Relaxed structures: Im-3m Fe(110) on R-3m Ba3As2O8(01-12)

8 cells of Fe(110) on 1 of Ba3As2O8(01-12), with [001] along [2-1-10]; the film is strained by +0.7% and −3.3% in the plane and +1.4% along its normal. The learned potential PET-MAD placed the film on the substrate, for up to three pairs of terminations. DFT then relaxed up to 6 Å on each side of the interface, with the rest of the substrate held and the rest of the film rigid, and the same atoms of each slab alone.

The interface (As8Ba12Fe48O32), relaxed in r2SCAN+rVV10:
100
Lattice="5.7519 0 0 0 7.8091 0 0 0 43.2" pbc="T T F"
O 5.748 6.041 6.576
Ba 2.874 5.348 7.094
O 5.743 1.013 7.357
As 5.748 7.21 7.794
O 1.447 3.78 8.658
O 4.304 3.78 8.658
Ba 2.877 1.481 8.816
O 1.406 6.942 8.77
O 4.342 6.939 8.775
As 0 3.589 9.527
O 0.002 2.083 10.301
Ba 2.877 5.319 10.641
O 5.75 4.791 10.745
O 2.876 0.257 11.191
Ba 0.001 7.519 11.323
O 2.877 2.972 11.681
As 2.876 1.452 12.403
O 1.488 5.877 13.107
O 4.264 5.877 13.107
Ba 0 3.573 13.241
O 1.488 1.268 13.375
O 4.264 1.268 13.375
As 2.876 5.693 14.079
O 2.876 4.159 14.8
Ba 0 7.438 15.094
O 2.876 6.899 15.284
O 0 2.364 15.707
Ba 2.876 1.825 15.896
O 0 5.104 16.191
As 0 3.571 16.911
O 1.388 0.186 17.616
O 4.364 0.186 17.616
Ba 2.876 5.691 17.749
O 1.388 3.387 17.883
O 4.364 3.387 17.883
As 0 0.002 18.588
O 0.001 6.259 19.241
Ba 2.876 1.732 19.625
O 0 1.163 19.832
O 2.877 4.468 20.185
Ba 0 3.95 20.309
O 2.878 7.215 20.631
As 2.876 5.698 21.367
O 1.508 2.237 22.245
O 4.245 2.24 22.248
O 1.446 5.509 22.236
O 4.305 5.508 22.239
Ba 5.75 7.761 22.371
As 2.875 2.004 23.22
Ba 0.002 4.002 23.773
O 2.878 0.429 23.85
O 2.869 3.114 24.523
Fe 2.88 0.268 25.875
Fe 0.004 0.284 26.378
Fe 1.374 2.25 26.407
Fe 4.386 2.248 26.41
Fe 2.881 4.207 26.361
Fe 1.477 6.172 26.449
Fe 4.283 6.173 26.449
Fe 0.003 4.26 26.654
Fe 1.463 0.311 28.345
Fe 4.296 0.311 28.345
Fe 2.88 2.263 28.387
Fe 2.88 6.169 28.441
Fe 0.004 2.249 28.462
Fe 1.469 4.216 28.494
Fe 4.29 4.216 28.495
Fe 0.004 6.185 28.471
Fe 0.004 0.319 30.445
Fe 2.88 0.321 30.439
Fe 1.447 2.262 30.469
Fe 4.313 2.262 30.469
Fe 0.004 4.223 30.497
Fe 2.88 4.22 30.503
Fe 1.45 6.185 30.484
Fe 4.31 6.185 30.484
Fe 1.442 0.322 32.513
Fe 4.318 0.322 32.513
Fe 0.004 2.275 32.513
Fe 2.88 2.275 32.513
Fe 1.442 4.227 32.513
Fe 4.318 4.227 32.513
Fe 0.004 6.179 32.513
Fe 2.88 6.179 32.513
Fe 0.004 0.322 34.56
Fe 2.88 0.322 34.56
Fe 1.442 2.275 34.56
Fe 4.318 2.275 34.56
Fe 0.004 4.227 34.56
Fe 2.88 4.227 34.56
Fe 1.442 6.179 34.56
Fe 4.318 6.179 34.56
Fe 1.442 0.322 36.608
Fe 4.318 0.322 36.608
Fe 0.004 2.275 36.608
Fe 2.88 2.275 36.608
Fe 1.442 4.227 36.608
Fe 4.318 4.227 36.608
Fe 0.004 6.179 36.608
Fe 2.88 6.179 36.608

The strained slab of Im-3m Fe(110) alone (Fe48), relaxed in r2SCAN+rVV10:
48
Lattice="5.7519 0 0 0 7.8091 0 0 0 24" pbc="T T F"
Fe 2.875 0.412 6.9
Fe 5.751 0.412 6.9
Fe 1.437 2.365 6.9
Fe 4.313 2.365 6.9
Fe 2.875 4.317 6.9
Fe 5.751 4.317 6.9
Fe 1.437 6.269 6.9
Fe 4.313 6.269 6.9
Fe 1.437 0.412 8.925
Fe 4.313 0.412 8.925
Fe 2.875 2.365 8.925
Fe 5.751 2.365 8.925
Fe 1.437 4.317 8.925
Fe 4.313 4.317 8.925
Fe 2.875 6.269 8.925
Fe 5.751 6.269 8.925
Fe 2.875 0.412 10.969
Fe 5.751 0.412 10.969
Fe 1.437 2.365 10.969
Fe 4.313 2.365 10.969
Fe 2.875 4.317 10.969
Fe 5.751 4.317 10.969
Fe 1.437 6.269 10.969
Fe 4.313 6.269 10.969
Fe 1.437 0.412 13.024
Fe 4.313 0.412 13.024
Fe 2.875 2.365 13.024
Fe 5.751 2.365 13.024
Fe 1.437 4.317 13.024
Fe 4.313 4.317 13.024
Fe 2.875 6.269 13.024
Fe 5.751 6.269 13.024
Fe 2.875 0.412 15.071
Fe 5.751 0.412 15.071
Fe 1.437 2.365 15.071
Fe 4.313 2.365 15.071
Fe 2.875 4.317 15.071
Fe 5.751 4.317 15.071
Fe 1.437 6.269 15.071
Fe 4.313 6.269 15.071
Fe 1.437 0.412 17.118
Fe 4.313 0.412 17.118
Fe 2.875 2.365 17.118
Fe 5.751 2.365 17.118
Fe 1.437 4.317 17.118
Fe 4.313 4.317 17.118
Fe 2.875 6.269 17.118
Fe 5.751 6.269 17.118
